Relaxed structures from a DFT study of gaseous WF4(OH); name: tetrafluoro(hydroxo)tungsten

They can include metastable forms and fragments. An ion may have rearranged or come apart. Learned potentials proposed many of the starting structures.

The neutral form of WF4(OH) (4 F, 1 H, 1 O and 1 W atoms, doublet), relaxed in ωB97X-D3(BJ):
7
pbc="F F F"
W -0.209 0.24 0.261
F -1.579 1.262 -0.534
F -1.469 -0.746 1.153
F 0.719 1.777 0.623
F 1.176 -0.789 1.071
O 0.315 -0.557 -1.332
H 1.047 -1.187 -1.242

The cation of WF4(OH) (4 F, 1 H, 1 O and 1 W atoms, charge +1, singlet), relaxed in ωB97X-D3(BJ):
7
pbc="F F F"
W 0.325 0.053 0.125
F 1.36 0.527 -1.276
F 1.148 -1.552 0.012
F 0.275 -0.255 1.903
F 0.37 1.805 0.57
O -1.291 -0.216 -0.494
H -2.188 -0.362 -0.84

The anion of WF4(OH) (4 F, 1 H, 1 O and 1 W atoms, charge -1, triplet), relaxed in ωB97X-D3(BJ):
7
pbc="F F F"
W 0.021 0.293 0.215
F -1.492 1.451 0.074
F -1.172 -1.299 0.592
F 1.182 1.877 -0.122
F 1.003 -0.003 1.827
O 0.485 -0.749 -1.315
H -0.027 -1.57 -1.271
